Relaxed surfaces of Na2N21Sc24Sb6 (P-31m)

Miller indices refer to the conventional cell with roughly a = 5.6 Å, c = 27.8 Å. A slab's termination, or an adsorbate's site, needn't be the most stable one. Unless it was free, the lattice is the bulk crystal's, which may come from another functional.

A (2-1-17) slab (105 N, 10 Na, 30 Sb and 120 Sc atoms), relaxed in r2SCAN with the first 67 atoms held:
265
Lattice="9.6775 0 0 4.8387 33.9609 0 0 0 26.32" pbc="T T F"
Sc 4.839 14.871 11.061
Sc 8.059 14.866 11.069
Sc 11.296 14.866 11.069
Sb 1.565 5.513 11.278
Sb 4.839 5.465 11.345
Sb 8.112 5.513 11.278
Na 3.226 8.133 12.018
Na 6.452 8.133 12.018
Sb 4.839 10.8 12.691
Sb 1.565 10.753 12.758
Sb 8.112 10.753 12.758
Sc 1.619 1.4 12.967
Sc 4.839 1.394 12.975
Sc 8.059 1.4 12.967
Sc 6.451 32.221 13.037
Sc 9.677 32.22 13.038
Sc 12.904 32.221 13.037
Sc 6.452 25.895 13.138
Sc 9.677 25.895 13.138
Sc 12.903 25.895 13.138
N 4.839 27.5 13.129
N 8.065 27.499 13.129
N 11.29 27.499 13.129
Sc 6.452 29.063 13.092
Sc 9.677 29.063 13.092
Sc 12.903 29.063 13.092
N 4.839 30.697 13.103
N 8.065 30.697 13.103
N 11.29 30.697 13.103
N 4.839 33.918 13.094
N 8.065 33.912 13.089
N 11.29 33.912 13.089
N 4.839 14.7 13.226
N 8.065 14.706 13.231
N 11.29 14.706 13.231
N 4.839 17.921 13.218
N 8.065 17.921 13.217
N 11.29 17.921 13.217
Sc 3.226 19.555 13.229
Sc 6.452 19.555 13.229
Sc 9.677 19.555 13.229
N 4.839 21.118 13.191
N 8.065 21.119 13.191
N 11.29 21.119 13.191
Sc 6.452 22.723 13.182
Sc 9.677 22.723 13.182
Sc 12.903 22.723 13.182
N 4.839 24.309 13.16
N 8.065 24.309 13.16
N 11.29 24.309 13.16
Sc 9.677 13.263 13.345
Sc 3.226 16.397 13.283
Sc 6.451 16.397 13.283
Sc 9.677 16.398 13.283
Sc 3.22 13.257 13.353
Sc 6.457 13.257 13.353
Sb 3.273 3.904 13.562
Sb 6.404 3.904 13.562
Sb 9.677 3.857 13.629
Na 1.613 6.524 14.302
Na 8.065 6.524 14.302
Sb 3.273 9.144 15.042
Sb 6.404 9.144 15.042
Sb 9.677 9.192 14.975
Sc 4.839 33.747 15.259
Sc 8.059 33.752 15.251
Sc 11.296 33.752 15.251
Na 3.656 11.64 7.448
Sb 6.26 6.926 7.675
Sb 8.075 14.23 7.788
Sb 11.387 14.19 7.912
Sb 4.972 14.303 7.854
Sb 3.344 7.044 8.12
Sc 7.976 4.492 8.337
Sc 1.626 4.516 8.368
Sc 4.818 4.5 8.354
N 3.191 3.102 8.55
N 9.651 3.135 8.536
Sc 1.612 1.352 8.597
Sc 4.837 1.351 8.612
Sc 8.051 1.351 8.602
N 6.425 3.074 8.552
N 4.836 30.659 8.649
N 4.833 33.86 8.604
N 8.056 33.856 8.606
N 11.28 33.853 8.609
Na 7.504 9.693 8.736
Sc 3.252 16.624 8.738
Sc 6.463 16.636 8.743
Sc 9.691 16.616 8.74
N 4.84 24.295 8.732
N 8.066 24.295 8.731
N 11.291 24.294 8.731
Sc 6.452 25.884 8.733
Sc 9.678 25.883 8.733
Sc 12.904 25.883 8.733
N 4.838 27.471 8.691
N 8.064 27.471 8.691
N 11.289 27.471 8.691
Sc 6.451 29.031 8.696
Sc 9.677 29.029 8.696
Sc 12.903 29.03 8.696
N 8.06 30.659 8.651
N 11.288 30.659 8.651
Sc 6.45 32.174 8.661
Sc 9.675 32.175 8.663
Sc 12.9 32.173 8.661
N 4.851 18.004 8.784
N 8.087 17.996 8.768
N 11.304 17.985 8.765
Sc 3.231 19.654 8.809
Sc 6.455 19.659 8.81
Sc 9.681 19.652 8.806
N 4.843 21.135 8.766
N 8.07 21.135 8.766
N 11.295 21.133 8.766
Sc 9.679 22.749 8.774
Sc 6.453 22.751 8.774
Sc 12.905 22.75 8.774
Sb 9.549 6.908 8.96
Na 1.4 9.59 9.633
Sb 9.548 12.612 9.811
Sb 3.178 12.307 10.525
Sb 6.469 12.286 10.513
Sc 3.209 3.004 10.694
Sc 6.447 3.008 10.699
Sc 9.663 3.004 10.68
N 1.603 1.522 10.781
N 4.829 1.524 10.804
N 8.064 1.517 10.779
N 6.448 32.256 10.824
N 9.674 32.255 10.823
N 12.902 32.255 10.823
Sc 4.835 33.805 10.8
Sc 8.062 33.804 10.807
Sc 11.288 33.803 10.809
N 3.231 16.316 10.938
N 6.455 16.322 10.94
N 9.683 16.321 10.928
N 6.453 22.724 10.934
N 9.679 22.723 10.934
N 12.905 22.723 10.934
Sc 4.839 24.314 10.933
Sc 8.065 24.313 10.933
Sc 11.291 24.313 10.933
N 6.452 25.894 10.895
N 9.678 25.894 10.895
N 12.903 25.894 10.895
Sc 4.839 27.478 10.889
Sc 8.064 27.477 10.889
Sc 11.291 27.477 10.889
N 6.451 29.067 10.856
N 9.676 29.067 10.856
N 12.902 29.067 10.856
Sc 4.838 30.642 10.852
Sc 8.064 30.641 10.852
Sc 11.289 30.641 10.852
Sc 4.844 18.006 11.012
Sc 8.071 18 11.008
Sc 11.294 17.999 11.006
N 3.228 19.546 10.964
N 6.456 19.547 10.964
N 9.682 19.544 10.963
Sc 4.84 21.157 10.982
Sc 8.067 21.155 10.982
Sc 11.292 21.154 10.981
Sc 4.837 27.461 15.338
Sc 8.063 27.464 15.339
Sc 11.288 27.463 15.338
Sc 4.834 30.612 15.308
Sc 8.061 30.619 15.314
Sc 11.283 30.618 15.312
Sc 4.839 21.14 15.431
Sc 8.064 21.141 15.431
Sc 11.291 21.141 15.431
N 6.452 22.724 15.425
N 9.677 22.724 15.425
N 12.903 22.724 15.425
Sc 4.838 24.304 15.387
Sc 8.064 24.305 15.387
Sc 11.29 24.305 15.387
N 6.45 25.895 15.386
N 9.676 25.895 15.386
N 12.902 25.894 15.386
N 6.449 29.072 15.356
N 9.673 29.074 15.358
N 12.899 29.071 15.356
N 6.447 32.302 15.382
N 9.672 32.297 15.392
N 12.9 32.296 15.38
N 3.236 13.135 15.539
N 6.452 13.14 15.541
N 9.687 13.133 15.516
Sc 4.842 14.813 15.52
Sc 8.067 14.815 15.511
Sc 11.293 14.814 15.514
N 3.229 16.362 15.496
N 6.453 16.363 15.497
N 9.681 16.363 15.497
Sc 4.839 17.976 15.468
Sc 8.066 17.977 15.468
Sc 11.291 17.977 15.468
N 3.227 19.551 15.464
N 6.453 19.551 15.464
N 9.678 19.551 15.464
Sc 8.069 11.649 15.621
Sc 4.853 11.653 15.64
Sc 11.307 11.654 15.626
Sb 1.661 2.35 15.796
Sb 8.048 2.371 15.808
Sb 4.968 2.045 16.509
Na 3.438 5.067 16.687
Sb 4.968 7.749 17.36
Sc 6.45 25.868 17.546
Sc 9.676 25.869 17.546
Sc 12.902 25.867 17.546
Sc 6.447 28.964 17.511
Sc 9.674 28.966 17.514
Sc 12.9 28.959 17.51
N 4.826 30.614 17.536
Na 7.012 4.964 17.584
Sc 3.227 19.587 17.624
Sc 6.452 19.588 17.624
Sc 9.678 19.589 17.624
N 4.84 21.147 17.629
N 8.066 21.147 17.629
N 11.291 21.147 17.629
Sc 6.451 22.735 17.587
Sc 9.677 22.735 17.587
Sc 12.903 22.734 17.587
N 4.838 24.323 17.589
N 8.063 24.324 17.589
N 11.289 24.323 17.589
N 4.834 27.483 17.554
N 8.06 27.485 17.554
N 11.285 27.483 17.554
N 8.051 30.633 17.555
N 11.268 30.622 17.552
Sc 6.426 31.994 17.582
Sc 9.664 32.002 17.58
Sc 12.892 31.982 17.577
Sc 3.227 13.305 17.723
Sc 6.465 13.307 17.718
Sc 9.68 13.306 17.708
N 4.844 14.758 17.716
N 8.074 14.765 17.711
N 11.299 14.762 17.714
Sc 3.227 16.444 17.659
Sc 6.455 16.445 17.659
Sc 9.68 16.443 17.657
N 4.842 17.959 17.671
N 8.067 17.959 17.669
N 11.294 17.959 17.67
N 4.865 11.522 17.784
N 1.648 11.555 17.77
N 8.091 11.584 17.768
Sc 3.213 10.141 17.952
Sc 6.54 10.165 17.983
Sc 9.698 10.157 17.966
Sb 1.495 7.614 18.2
Sb 3.129 0.467 18.408
Sb 6.441 0.428 18.532
Sb 9.544 0.354 18.466
Sb 8.257 7.731 18.645
Na 1.183 3.017 18.872

A (0001) slab (21 N, 2 Na, 6 Sb and 24 Sc atoms), relaxed in r2SCAN:
53
Lattice="5.5873 0 0 -2.7936 4.8387 0 0 0 42.6655" pbc="T T F"
Na 2.794 1.613 7.681
Sb -0.816 1.606 10.01
Sb 1.811 3.329 10.01
Sb -0.995 4.743 10.01
Sc 3.72 0.007 12.407
Sc 0.94 1.614 12.407
Sc 3.721 3.218 12.407
N 0 0 13.518
N 2.794 1.613 13.532
N 0 3.226 13.518
Sc 1.863 0.001 14.938
Sc 4.655 1.613 14.938
Sc 1.863 3.225 14.938
N 3.725 0 16.143
N 0.931 1.613 16.143
N -1.862 3.226 16.143
Sc 0 0 17.488
Sc 2.794 1.613 17.488
Sc 0 3.226 17.488
N 1.862 0 18.742
N -0.931 1.613 18.742
N 1.862 3.226 18.742
Sc 3.725 0 20.05
Sc 0.931 1.613 20.05
Sc -1.862 3.226 20.05
N 0 0 21.333
N 2.794 1.613 21.333
N 0 3.226 21.333
Sc 1.862 0 22.616
Sc -0.931 1.613 22.616
Sc 1.862 3.226 22.616
N 3.725 0 23.924
N 0.931 1.613 23.924
N -1.862 3.226 23.924
Sc 0 0 25.178
Sc 2.794 1.613 25.178
Sc 0 3.226 25.177
N 1.862 0 26.522
N -0.931 1.613 26.522
N 1.863 3.226 26.522
Sc 0.93 1.614 27.728
Sc -1.861 3.226 27.728
Sc 0.931 4.838 27.728
N 0 0 29.148
N 2.794 1.613 29.147
N 0 3.226 29.133
Sc -0.928 1.621 30.258
Sc 1.854 3.225 30.258
Sc -0.926 4.832 30.258
Sb 3.789 0.096 32.655
Sb 0.983 1.509 32.655
Sb 3.61 3.233 32.655
Na 0 3.226 34.984

A (2-1-17) slab (105 N, 10 Na, 30 Sb and 120 Sc atoms), relaxed in r2SCAN with the first 97 atoms held:
265
Lattice="9.6775 0 0 4.8387 33.9609 0 0 0 25.6474" pbc="T T F"
N 4.839 27.5 10.845
N 8.065 27.499 10.845
N 11.29 27.499 10.845
Sc 6.452 29.063 10.808
Sc 9.677 29.063 10.807
Sc 12.903 29.063 10.808
N 4.839 30.697 10.819
N 8.065 30.697 10.819
N 11.29 30.697 10.819
N 4.839 33.918 10.81
N 8.065 33.912 10.805
N 11.29 33.912 10.805
N 4.839 14.7 10.942
N 8.065 14.706 10.947
N 11.29 14.706 10.947
N 4.839 17.921 10.933
N 8.065 17.921 10.933
N 11.29 17.921 10.933
Sc 3.226 19.555 10.945
Sc 6.452 19.555 10.945
Sc 9.677 19.555 10.945
N 4.839 21.118 10.907
N 8.065 21.119 10.907
N 11.29 21.119 10.907
Sc 6.452 22.723 10.898
Sc 9.677 22.723 10.898
Sc 12.903 22.723 10.898
N 4.839 24.309 10.876
N 8.065 24.309 10.876
N 11.29 24.309 10.876
Sc 6.452 25.895 10.854
Sc 9.677 25.895 10.854
Sc 12.903 25.895 10.854
Sc 3.226 16.397 10.999
Sc 6.451 16.397 10.999
Sc 9.677 16.398 10.999
Sc 3.22 13.257 11.069
Sc 6.457 13.257 11.069
Sc 9.677 13.263 11.061
Sb 3.273 3.904 11.278
Sb 6.404 3.904 11.278
Sb 9.677 3.857 11.345
Na 1.613 6.524 12.018
Na 8.065 6.524 12.018
Sb 9.677 9.192 12.691
Sb 3.273 9.144 12.758
Sb 6.404 9.144 12.758
Sc 4.839 30.612 13.038
Sc 8.065 30.612 13.037
Sc 11.29 30.612 13.037
Sc 4.839 33.747 12.975
Sc 8.059 33.752 12.967
Sc 11.296 33.752 12.967
Sc 4.839 24.286 13.138
Sc 8.065 24.286 13.138
Sc 11.29 24.286 13.138
N 6.452 25.891 13.129
N 9.677 25.891 13.129
N 12.903 25.891 13.129
Sc 4.839 27.455 13.092
Sc 8.065 27.455 13.092
Sc 11.29 27.455 13.092
N 6.451 29.088 13.103
N 9.677 29.088 13.103
N 12.904 29.088 13.103
N 6.452 32.303 13.089
N 9.677 32.309 13.094
N 12.903 32.303 13.089
N 3.226 13.097 13.231
N 6.452 13.097 13.231
N 9.677 13.091 13.226
N 3.226 16.313 13.217
N 6.451 16.313 13.217
N 9.677 16.312 13.218
Sc 4.839 17.946 13.229
Sc 8.065 17.946 13.229
Sc 11.29 17.946 13.229
N 3.226 19.51 13.191
N 6.452 19.51 13.191
N 9.677 19.51 13.191
Sc 4.839 21.114 13.182
Sc 8.065 21.114 13.182
Sc 11.29 21.114 13.182
N 6.452 22.7 13.16
N 9.677 22.7 13.16
N 12.903 22.7 13.16
Sc 4.839 11.654 13.345
Sc 4.839 14.789 13.283
Sc 8.065 14.789 13.283
Sc 11.29 14.789 13.283
Sc 8.059 11.648 13.353
Sc 11.296 11.648 13.353
Sb 4.839 2.248 13.629
Sb 1.565 2.295 13.562
Sb 8.112 2.295 13.562
Na 3.226 4.916 14.302
Na 6.452 4.916 14.302
Na 1.776 10.139 7.362
Na 7.902 10.139 7.362
Sb 3.22 12.702 7.785
Sb 6.457 12.702 7.785
Sb 9.677 12.711 7.78
Sb 1.484 5.465 7.935
Sb 8.193 5.465 7.935
Sc 3.174 2.929 8.353
Sc 6.503 2.929 8.353
Sc 9.677 2.955 8.362
N 4.839 1.555 8.538
N 1.612 1.524 8.552
N 8.066 1.524 8.552
N 6.453 29.088 8.632
N 9.677 29.087 8.63
N 12.902 29.088 8.632
N 6.452 32.286 8.606
N 9.677 32.29 8.607
N 12.903 32.286 8.606
Sc 8.06 33.747 8.61
Sc 11.295 33.747 8.61
Sc 4.839 33.755 8.614
Sc 4.839 15.024 8.741
Sc 8.069 15.024 8.73
Sc 11.286 15.024 8.73
N 3.226 19.534 8.743
N 6.451 19.534 8.743
N 9.677 19.535 8.742
N 6.452 22.706 8.709
N 9.677 22.707 8.709
N 12.903 22.706 8.709
Sc 4.839 24.296 8.712
Sc 8.065 24.296 8.712
Sc 11.29 24.296 8.712
N 6.451 25.893 8.67
N 9.677 25.892 8.67
N 12.903 25.893 8.67
Sc 4.839 27.456 8.674
Sc 8.065 27.456 8.675
Sc 11.29 27.456 8.675
Sc 4.839 30.62 8.651
Sc 8.063 30.616 8.651
Sc 11.291 30.616 8.651
N 3.226 16.389 8.755
N 6.451 16.389 8.755
N 9.677 16.391 8.763
Sc 4.839 18.046 8.786
Sc 8.065 18.045 8.788
Sc 11.29 18.045 8.788
Sc 4.839 21.151 8.75
Sc 8.065 21.15 8.75
Sc 11.29 21.15 8.75
Sb 4.839 5.305 8.942
Na 3.118 7.863 9.586
Na 6.559 7.863 9.586
Sb 4.839 11.016 9.816
Sb 1.669 10.676 10.53
Sb 8.008 10.676 10.53
Sc 1.616 1.427 10.703
Sc 4.839 1.424 10.692
Sc 8.061 1.427 10.703
Sc 6.451 32.225 10.812
Sc 9.677 32.224 10.81
Sc 12.904 32.225 10.812
Sb 4.839 7.617 15.086
Sc 6.451 25.852 15.337
Sc 9.677 25.851 15.336
Sc 12.903 25.852 15.337
Sc 6.45 29.004 15.319
Sc 9.677 29.001 15.313
Sc 12.905 29.004 15.319
Sc 6.462 32.125 15.329
Sc 9.677 32.139 15.336
Sc 12.893 32.125 15.329
Sc 3.226 19.535 15.426
Sc 6.452 19.535 15.426
Sc 9.677 19.534 15.425
N 4.839 21.117 15.419
N 8.064 21.118 15.42
N 11.291 21.118 15.42
Sc 6.452 22.696 15.383
Sc 9.677 22.696 15.383
Sc 12.903 22.696 15.383
N 4.839 24.286 15.382
N 8.065 24.286 15.382
N 11.29 24.286 15.382
N 4.839 27.463 15.359
N 8.064 27.463 15.357
N 11.29 27.463 15.357
N 4.839 30.68 15.415
N 8.066 30.687 15.404
N 11.288 30.687 15.404
Sb 1.529 7.352 15.472
Sb 8.148 7.352 15.472
N 4.839 11.517 15.523
N 8.077 11.522 15.549
N 11.278 11.522 15.549
Sc 3.226 13.211 15.512
Sc 6.452 13.211 15.512
Sc 9.677 13.206 15.517
N 4.839 14.759 15.494
N 8.065 14.759 15.493
N 11.29 14.759 15.493
Sc 3.226 16.373 15.463
Sc 6.451 16.373 15.463
Sc 9.677 16.372 15.462
N 4.839 17.946 15.457
N 8.065 17.947 15.457
N 11.29 17.947 15.457
Sc 3.2 10.035 15.66
Sc 6.477 10.035 15.66
Sc 9.677 10.017 15.688
Sb 3.176 0.779 15.808
Sb 6.501 0.779 15.808
Sb 9.677 0.439 16.589
Sc 4.839 24.256 17.544
Sc 8.065 24.257 17.544
Sc 11.29 24.257 17.544
Sc 4.839 27.348 17.517
Sc 8.064 27.348 17.515
Sc 11.29 27.348 17.515
Sc 4.839 17.987 17.619
Sc 8.065 17.987 17.619
Sc 11.29 17.987 17.619
N 3.226 19.547 17.624
N 6.452 19.547 17.624
N 9.677 19.547 17.624
Sc 4.839 21.128 17.583
Sc 8.065 21.128 17.583
Sc 11.29 21.128 17.583
N 6.452 22.717 17.584
N 9.677 22.717 17.584
N 12.903 22.717 17.584
N 6.451 25.872 17.552
N 9.677 25.872 17.552
N 12.904 25.872 17.552
N 6.451 29.007 17.562
N 9.677 29.001 17.552
N 12.904 29.007 17.562
Sc 4.839 30.374 17.604
Sc 8.075 30.374 17.601
Sc 11.28 30.374 17.601
Na 2.167 3.291 17.743
Na 7.511 3.291 17.743
Sc 4.839 11.731 17.717
Sc 8.063 11.74 17.733
Sc 11.292 11.74 17.733
N 3.227 13.189 17.71
N 6.451 13.189 17.71
N 9.677 13.189 17.715
Sc 4.839 14.851 17.654
Sc 8.064 14.856 17.654
Sc 11.291 14.856 17.654
N 3.225 16.368 17.664
N 6.452 16.368 17.664
N 9.677 16.369 17.666
Sb 9.677 6.153 17.763
N 3.221 10.029 17.822
N 6.456 10.029 17.822
N 9.677 9.996 17.873
Sc 4.839 8.626 18.045
Sc 1.667 8.65 18.158
Sc 8.011 8.65 18.158
Sb 9.677 32.849 18.346
Sb 6.503 32.788 18.496
Sb 12.852 32.788 18.496
Sb 3.392 6.201 18.738
Sb 6.285 6.201 18.738

A (2-1-13) slab (84 N, 8 Na, 24 Sb and 96 Sc atoms), relaxed in r2SCAN with the first 132 atoms held:
212
Lattice="9.6775 0 0 4.8387 29.0028 0 0 0 30.4766" pbc="T T F"
N 1.612 3.623 11.947
N 4.839 3.623 11.946
N 8.065 3.623 11.947
Sc 6.452 25.89 11.859
Sc 9.677 25.89 11.859
Sc 12.903 25.89 11.859
N 4.839 24.37 12.373
N 8.065 24.37 12.373
N 11.29 24.37 12.373
Sc 3.226 2.069 12.45
Sc 6.452 2.069 12.45
Sc 9.677 2.069 12.45
Sb 9.677 15.227 12.474
Sb 3.273 15.203 12.553
Sb 6.404 15.203 12.553
Na 8.065 12.483 12.676
Na 11.29 12.483 12.676
Sb 3.273 9.763 12.799
Sb 6.404 9.763 12.799
Sb 9.677 9.74 12.878
Sc 6.452 22.898 12.901
Sc 9.677 22.898 12.901
Sc 12.903 22.898 12.901
N 1.613 0.597 12.979
N 4.839 0.597 12.979
N 8.065 0.597 12.979
Sc 1.619 7.199 13.023
Sc 4.839 7.196 13.032
Sc 8.059 7.199 13.023
N 4.839 21.344 13.405
N 8.065 21.344 13.405
N 11.29 21.344 13.405
Sc 4.839 28.079 13.493
Sc 8.065 28.079 13.493
Sc 11.29 28.079 13.493
N 3.226 5.863 13.596
N 6.452 5.863 13.596
N 9.677 5.87 13.598
Sc 6.451 19.918 13.948
Sc 9.677 19.918 13.947
Sc 12.904 19.918 13.948
N 6.452 26.581 14.013
N 9.677 26.581 14.013
N 12.903 26.581 14.013
Sc 1.613 4.241 14.079
Sc 4.839 4.241 14.079
Sc 8.065 4.241 14.079
N 4.839 18.289 14.428
N 8.065 18.296 14.431
N 11.29 18.296 14.431
Sc 4.839 25.083 14.534
Sc 8.065 25.083 14.534
Sc 11.29 25.083 14.534
N 3.226 2.815 14.621
N 6.451 2.815 14.621
N 9.677 2.816 14.621
Sc 3.22 16.96 15.003
Sc 6.457 16.96 15.003
Sc 9.677 16.963 14.994
N 6.452 23.563 15.047
N 9.677 23.563 15.047
N 12.903 23.563 15.047
Sc 1.613 1.262 15.125
Sc 4.839 1.262 15.125
Sc 8.065 1.262 15.125
Sb 4.839 14.42 15.148
Sb 8.112 14.396 15.227
Sb 11.243 14.396 15.227
Na 3.226 11.676 15.35
Na 6.452 11.676 15.35
Sb 1.565 8.956 15.473
Sb 8.112 8.956 15.473
Sb 4.839 8.932 15.552
Sc 4.839 22.09 15.576
Sc 8.065 22.09 15.576
Sc 11.29 22.09 15.576
Sc 3.22 6.392 15.697
Sc 6.457 6.392 15.697
Sc 9.677 6.389 15.707
N 4.839 28.792 15.653
N 8.065 28.792 15.653
N 11.29 28.792 15.653
N 6.451 20.537 16.079
N 9.677 20.536 16.08
N 12.904 20.537 16.079
Sc 6.452 27.272 16.167
Sc 9.677 27.272 16.167
Sc 12.903 27.272 16.167
N 1.613 5.055 16.27
N 4.839 5.062 16.272
N 8.065 5.055 16.27
Sc 4.839 19.111 16.621
Sc 8.065 19.111 16.622
Sc 11.29 19.111 16.622
N 4.839 25.774 16.688
N 8.065 25.774 16.688
N 11.29 25.774 16.688
Sc 3.226 3.434 16.753
Sc 6.451 3.434 16.753
Sc 9.677 3.433 16.754
N 3.226 17.489 17.105
N 6.452 17.489 17.105
N 9.677 17.482 17.103
Sc 6.452 24.275 17.208
Sc 9.677 24.275 17.208
Sc 12.903 24.275 17.208
N 1.612 2.008 17.296
N 4.839 2.008 17.295
N 8.065 2.008 17.296
Sc 4.839 16.155 17.668
Sc 8.059 16.153 17.678
Sc 11.296 16.153 17.678
N 4.839 22.755 17.722
N 8.065 22.755 17.722
N 11.29 22.755 17.722
Sc 3.226 0.454 17.799
Sc 6.452 0.454 17.799
Sc 9.677 0.454 17.799
Sb 9.677 13.612 17.823
Sb 3.273 13.588 17.902
Sb 6.404 13.588 17.902
Na 8.065 10.869 18.025
Na 11.29 10.869 18.025
Sc 6.452 21.283 18.25
Sc 9.677 21.283 18.25
Sc 12.903 21.283 18.25
N 6.452 27.985 18.328
N 9.677 27.985 18.328
N 12.903 27.985 18.328
N 4.839 19.729 18.754
N 8.065 19.729 18.754
N 11.29 19.729 18.754
Sb 3.357 10.641 6.253
Sb 6.32 10.641 6.253
Sc 4.839 8.295 7.34
Sb 9.677 11.052 7.464
Sc 1.635 8.594 7.632
Sc 8.042 8.594 7.632
N 3.216 7.27 8.237
N 6.462 7.27 8.237
N 9.677 7.351 8.267
Sc 4.839 5.721 8.915
Sc 1.622 5.762 8.882
Sc 8.055 5.762 8.882
Sb 4.839 10.711 8.929
N 3.221 4.355 9.361
N 6.456 4.355 9.361
N 9.677 4.376 9.357
Na 2.825 13.407 9.816
Na 6.852 13.407 9.816
Sc 1.614 2.845 9.913
Sc 4.839 2.835 9.921
Sc 8.063 2.845 9.913
Sb 7.98 10.521 10.051
Sb 11.375 10.521 10.051
Sc 3.248 8.014 10.302
Sc 6.43 8.014 10.302
Sc 9.677 8.007 10.314
N 3.225 1.378 10.39
N 6.452 1.378 10.39
N 9.677 1.382 10.388
N 4.839 6.645 10.908
N 1.622 6.651 10.902
N 8.056 6.651 10.902
Sc 6.452 28.883 10.925
Sc 9.677 28.88 10.926
Sc 12.903 28.883 10.925
Sc 9.677 5.054 11.448
N 4.839 27.381 11.395
N 8.065 27.381 11.395
N 11.29 27.381 11.395
Sc 3.223 5.057 11.455
Sc 6.454 5.057 11.455
Sc 4.839 26.473 18.759
Sc 8.065 26.472 18.759
Sc 11.29 26.472 18.759
Sc 3.225 18.29 19.246
Sc 6.452 18.29 19.246
Sc 9.677 18.289 19.248
N 6.451 24.97 19.275
N 9.677 24.97 19.275
N 12.903 24.97 19.275
N 4.839 16.706 19.824
N 8.06 16.703 19.817
N 11.294 16.703 19.817
Sc 4.839 23.496 19.763
Sc 8.065 23.493 19.764
Sc 11.29 23.493 19.764
N 6.452 21.98 20.306
N 9.677 21.98 20.307
N 12.903 21.98 20.306
Sc 3.24 15.312 20.448
Sc 6.438 15.312 20.448
Sc 9.677 15.314 20.417
Sc 4.839 20.541 20.774
Sc 8.065 20.53 20.779
Sc 11.289 20.53 20.779
Sb 8.071 12.828 21.309
Sb 11.284 12.828 21.309
N 3.223 19.015 21.34
N 6.454 19.015 21.34
N 9.677 19.007 21.344
Sb 4.839 12.931 21.625
Sc 8.064 17.648 21.814
Sc 11.29 17.648 21.814
Sc 4.839 17.683 21.803
N 9.677 16.086 22.521
N 3.212 16.147 22.556
N 6.466 16.147 22.556
Sc 8.063 14.957 23.163
Sc 11.292 14.957 23.163
Sc 4.839 15.139 23.321
